Relaxed structures from a DFT study of the gas-phase reaction Hf(MeCp)2(CH3)2 + HOSiH2OSiH2OH → Hf(OSiH2OSiH2OH)(MeCp)(CH3)2 + MeCpH; second reactant: a molecular model of a pair of neighbouring silanols, surface modeled: silica, MeCpH: 1-methylcyclopentadiene

They can include metastable forms and fragments. Learned potentials proposed many of the starting structures.

A free molecule (8 C, 18 H, 1 Hf, 3 O and 2 Si atoms, singlet), relaxed in ωB97X-D3(BJ):
32
pbc="F F F"
Hf -0.764 -0.19 -0.373
C -1.276 -2.381 0.02
H -1.774 -2.766 -0.887
H -0.474 -3.113 0.245
H -2.028 -2.46 0.83
C -2.778 0.06 -1.305
H -3.531 -0.155 -0.523
H -2.985 -0.612 -2.156
H -2.955 1.097 -1.643
C 2.545 1.008 -0.095
H 3.451 1.368 -0.609
H 2.854 0.22 0.606
H 2.14 1.85 0.485
C 1.548 0.487 -1.094
C 0.623 1.259 -1.844
H 0.479 2.337 -1.754
C -0.095 0.39 -2.71
H -0.881 0.682 -3.403
C 0.384 -0.925 -2.497
H 0.015 -1.829 -2.981
C 1.387 -0.867 -1.498
H 1.936 -1.717 -1.091
O -1.093 1.259 0.959
Si -0.491 2.187 2.124
H 0.238 3.358 1.575
H -1.543 2.63 3.071
O 0.622 1.308 2.986
Si 0.973 -0.266 3.058
H 0.184 -0.979 4.091
H 2.423 -0.435 3.291
O 0.577 -0.94 1.577
H 0.291 -1.863 1.544

The products' complex (14 C, 26 H, 1 Hf, 3 O and 2 Si atoms, singlet), relaxed in ωB97X-D3(BJ):
46
pbc="F F F"
Hf 0.591 -0.335 -1.067
C 0.749 -2.557 -0.619
H 1.617 -2.844 0.001
H 0.854 -3.081 -1.586
H -0.151 -2.985 -0.144
C -1.037 -0.831 -2.526
H -1.389 0.053 -3.086
H -1.904 -1.201 -1.946
H -0.779 -1.615 -3.257
C 0.802 2.402 -3.237
H -0.025 1.983 -3.828
H 1.408 3.036 -3.904
H 0.375 3.046 -2.456
C 1.646 1.309 -2.642
C 2.387 1.375 -1.432
H 2.439 2.241 -0.769
C 3.056 0.134 -1.248
H 3.688 -0.135 -0.402
C 2.73 -0.705 -2.337
H 3.066 -1.731 -2.477
C 1.853 0.016 -3.192
H 1.407 -0.353 -4.114
C -3.586 0.477 1.654
H -3.744 1.397 2.234
H -3.349 0.758 0.615
H -4.531 -0.091 1.635
C -2.482 -0.35 2.231
C -1.672 -0.076 3.28
H -1.702 0.828 3.893
C -0.739 -1.2 3.48
H 0.001 -1.256 4.283
C -0.962 -2.145 2.538
H -0.452 -3.106 2.439
C -2.104 -1.695 1.666
H -2.95 -2.404 1.723
O 1.364 -0.397 1.255
H 0.748 -0.992 1.728
Si 1.785 0.969 2.123
H 3.144 1.327 1.669
H 1.767 0.627 3.562
O 0.753 2.179 1.821
Si -0.46 2.353 0.704
H -1.695 2.695 1.445
H -0.07 3.502 -0.155
O -0.608 1.003 -0.155
H -1.84 -1.627 0.596

The reactants' complex (14 C, 26 H, 1 Hf, 3 O and 2 Si atoms, singlet), relaxed in ωB97X-D3(BJ):
46
pbc="F F F"
Hf 0.459 -1.362 -0.276
C -0.763 -3.217 0.108
H -1.736 -3.249 -0.413
H -0.188 -4.094 -0.241
H -0.962 -3.365 1.183
C 2.305 -2.066 0.811
H 2.749 -2.952 0.327
H 3.104 -1.309 0.903
H 2.027 -2.361 1.84
C -2.922 -0.772 0.719
H -3.22 -0.833 -0.338
H -3.005 -1.776 1.157
H -3.642 -0.114 1.232
C -1.526 -0.234 0.861
C -0.599 -0.551 1.895
H -0.764 -1.28 2.688
C 0.581 0.21 1.696
H 1.475 0.179 2.316
C 0.404 0.988 0.526
H 1.128 1.683 0.104
C -0.9 0.72 0.02
H -1.351 1.18 -0.859
C 3.521 -0.658 -1.963
H 3.592 0.276 -1.386
H 4.068 -1.439 -1.417
H 4.032 -0.496 -2.927
C 2.09 -1.056 -2.192
C 1.586 -2.382 -2.288
H 2.17 -3.29 -2.144
C 0.203 -2.321 -2.583
H -0.462 -3.173 -2.713
C -0.168 -0.956 -2.646
H -1.166 -0.572 -2.853
C 1 -0.178 -2.411
H 1.054 0.911 -2.408
O 0.569 4.306 1.238
H 0.345 3.674 1.936
Si -0.516 4.422 0.014
H -0.601 5.844 -0.389
H -0.099 3.602 -1.154
O -1.988 3.885 0.496
Si -2.586 3.269 1.889
H -3.616 2.266 1.531
H -3.15 4.365 2.706
O -1.393 2.594 2.803
H -1.139 1.682 2.602
